Relaxed crystal structures

Hf7O11N2 (P1), relaxed in r2SCAN+rVV10:
{"group": "P1", "cell": {"a": 6.14, "b": 6.311, "c": 6.186, "alpha": 101.33, "beta": 99.77, "gamma": 99.39}, "sites": [["Hf", "1a", 0.985, 0.985, 0.985], ["Hf", "1a", 0.1468, 0.2949, 0.6159], ["Hf", "1a", 0.5994, 0.127, 0.2898], ["Hf", "1a", 0.2875, 0.6156, 0.1685], ["Hf", "1a", 0.8588, 0.6657, 0.4531], ["Hf", "1a", 0.4093, 0.8485, 0.7253], ["Hf", "1a", 0.6985, 0.4292, 0.8819], ["N", "1a", 0.3092, 0.918, 0.0554], ["O", "1a", 0.0783, 0.3178, 0.9514], ["O", "1a", 0.9413, 0.1136, 0.3004], ["O", "1a", 0.668, 0.1122, 0.9365], ["O", "1a", 0.9304, 0.6773, 0.126], ["O", "1a", 0.0791, 0.9558, 0.6595], ["O", "1a", 0.4055, 0.548, 0.8573], ["O", "1a", 0.8253, 0.3806, 0.5888], ["O", "1a", 0.5826, 0.836, 0.3979], ["O", "1a", 0.574, 0.4338, 0.2167], ["N", "1a", 0.1909, 0.582, 0.4711], ["O", "1a", 0.4316, 0.1812, 0.5688], ["O", "1a", 0.7376, 0.7363, 0.7576]]}

Ag5Hf2F13 (C2/m), relaxed in r2SCAN+rVV10:
{"group": "C2/m", "cell": {"a": 11.436, "b": 5.863, "c": 8.507, "beta": 94.99}, "sites": [["Hf", "4i", 0.0758, 0, 0.2385], ["Ag", "4i", 0.3703, 0, 0.058], ["Ag", "4i", 0.7741, 0, 0.3407], ["Ag", "2d", 0, 0.5, 0.5], ["F", "2a", 0, 0, 0], ["F", "8j", 0.9427, 0.2295, 0.2482], ["F", "8j", 0.1835, 0.2235, 0.1374], ["F", "8j", 0.1332, 0.2084, 0.4227]]}

Ag4CdHf2OF12 (C2/m), relaxed in r2SCAN+rVV10:
{"group": "C2/m", "cell": {"a": 12.169, "b": 5.497, "c": 8.365, "beta": 94.69}, "sites": [["Hf", "4i", 0.0704, 0, 0.2214], ["Ag", "4i", 0.3583, 0, 0.0703], ["Ag", "4i", 0.7815, 0, 0.3486], ["Cd", "2d", 0, 0.5, 0.5], ["O", "2a", 0, 0, 0], ["F", "8j", 0.9468, 0.2475, 0.2703], ["F", "8j", 0.1854, 0.235, 0.1444], ["F", "8j", 0.1259, 0.2287, 0.4235]]}

PbHfS3 (Pnma), relaxed in r2SCAN+rVV10:
{"group": "Pnma", "cell": {"a": 7.019, "b": 9.688, "c": 6.701}, "sites": [["Hf", "4b", 0, 0, 0.5], ["Pb", "4c", 0.0692, 0.25, 0.9808], ["S", "4c", 0.4813, 0.25, 0.1047], ["S", "8d", 0.3046, 0.0509, 0.6905]]}

HfSnS3 (Pnma), relaxed in r2SCAN+rVV10:
{"group": "Pnma", "cell": {"a": 6.981, "b": 9.589, "c": 6.613}, "sites": [["Hf", "4b", 0, 0, 0.5], ["Sn", "4c", 0.064, 0.25, 0.9833], ["S", "4c", 0.4758, 0.25, 0.1189], ["S", "8d", 0.3105, 0.0552, 0.6823]]}

Ag5Hf2F13 (P1), relaxed in r2SCAN+rVV10:
{"group": "P1", "cell": {"a": 6.744, "b": 6.338, "c": 6.641, "alpha": 103.55, "beta": 98, "gamma": 100.12}, "sites": [["Hf", "1a", 0.128, 0.281, 0.563], ["Hf", "1a", 0.8481, 0.7129, 0.4783], ["Ag", "1a", 0.0744, -0.0584, 0.0406], ["Ag", "1a", 0.3103, 0.6575, 0.186], ["Ag", "1a", 0.4276, 0.8401, 0.8214], ["Ag", "1a", 0.5158, 0.1053, 0.275], ["Ag", "1a", 0.724, 0.3651, 0.8815], ["F", "1a", 0.1837, 0.3079, 0.2765], ["F", "1a", 0.8159, 0.6869, 0.7723], ["F", "1a", 0.4229, 0.4386, 0.6793], ["F", "1a", 0.5967, 0.519, 0.2676], ["F", "1a", 0.6232, 0.8801, 0.5339], ["F", "1a", 0.2925, 0.0378, 0.4846], ["F", "1a", 0.8418, 0.3628, 0.4837], ["F", "1a", 0.1464, 0.649, 0.581], ["F", "1a", 0.9594, 0.6125, 0.2087], ["F", "1a", 0.1089, 0.4323, 0.8608], ["F", "1a", 0.0257, 1.0256, 0.7078], ["F", "1a", 0.9118, -0.0119, 0.3473], ["F", "1a", 0.6958, 0.0731, 1.0199]]}

Ag5Hf2F13 (P-1), relaxed in r2SCAN+rVV10:
{"group": "P-1", "cell": {"a": 6.662, "b": 6.699, "c": 6.701, "alpha": 115.78, "beta": 96.07, "gamma": 104.84}, "sites": [["Ag", "1a", 0, 0, 0], ["Ag", "2i", 0.4282, 0.2159, 0.3407], ["Ag", "2i", 0.4607, 0.2557, 0.8541], ["Hf", "2i", 0.0244, 0.62, 0.3072], ["F", "1d", 0.5, 0, 0], ["F", "2i", 0.0732, 0.1416, 0.7518], ["F", "2i", 0.082, 0.6996, 0.6489], ["F", "2i", 0.1521, 0.6524, 0.0162], ["F", "2i", 0.254, 0.4619, 0.2459], ["F", "2i", 0.2859, 0.4257, 0.6513], ["F", "2i", 0.2951, 0.9043, 0.4578]]}

Ag5Hf2F13 (P1), relaxed in r2SCAN+rVV10:
{"group": "P1", "cell": {"a": 5.696, "b": 5.828, "c": 8.439, "alpha": 88.61, "beta": 92.12, "gamma": 88.29}, "sites": [["Hf", "1a", 0, 0, 0], ["Hf", "1a", 0.6856, 0.3186, 0.4929], ["Ag", "1a", 0.1628, 0.4626, 0.2206], ["Ag", "1a", 0.4999, -0.1703, 0.2447], ["Ag", "1a", 0.1868, 0.4436, 0.7605], ["Ag", "1a", 0.5075, -0.1823, 0.7441], ["Ag", "1a", 0.0996, -0.1722, 0.5263], ["F", "1a", 0.072, -0.068, 0.2316], ["F", "1a", 0.9586, 1.0203, 0.764], ["F", "1a", 0.3021, 0.1601, 0.9805], ["F", "1a", 0.7049, 0.8209, 0.0026], ["F", "1a", 0.8547, 0.2996, 0.0398], ["F", "1a", 0.1991, 0.7032, 0.9706], ["F", "1a", 0.7035, -0.0322, 0.4882], ["F", "1a", 0.4109, 0.5743, 0.49], ["F", "1a", 0.482, 0.2125, 0.6736], ["F", "1a", 0.7995, 0.5354, 0.6693], ["F", "1a", 0.0352, 0.2499, 0.4893], ["F", "1a", 0.8021, 0.5628, 0.3372], ["F", "1a", 0.4898, 0.2415, 0.2974]]}
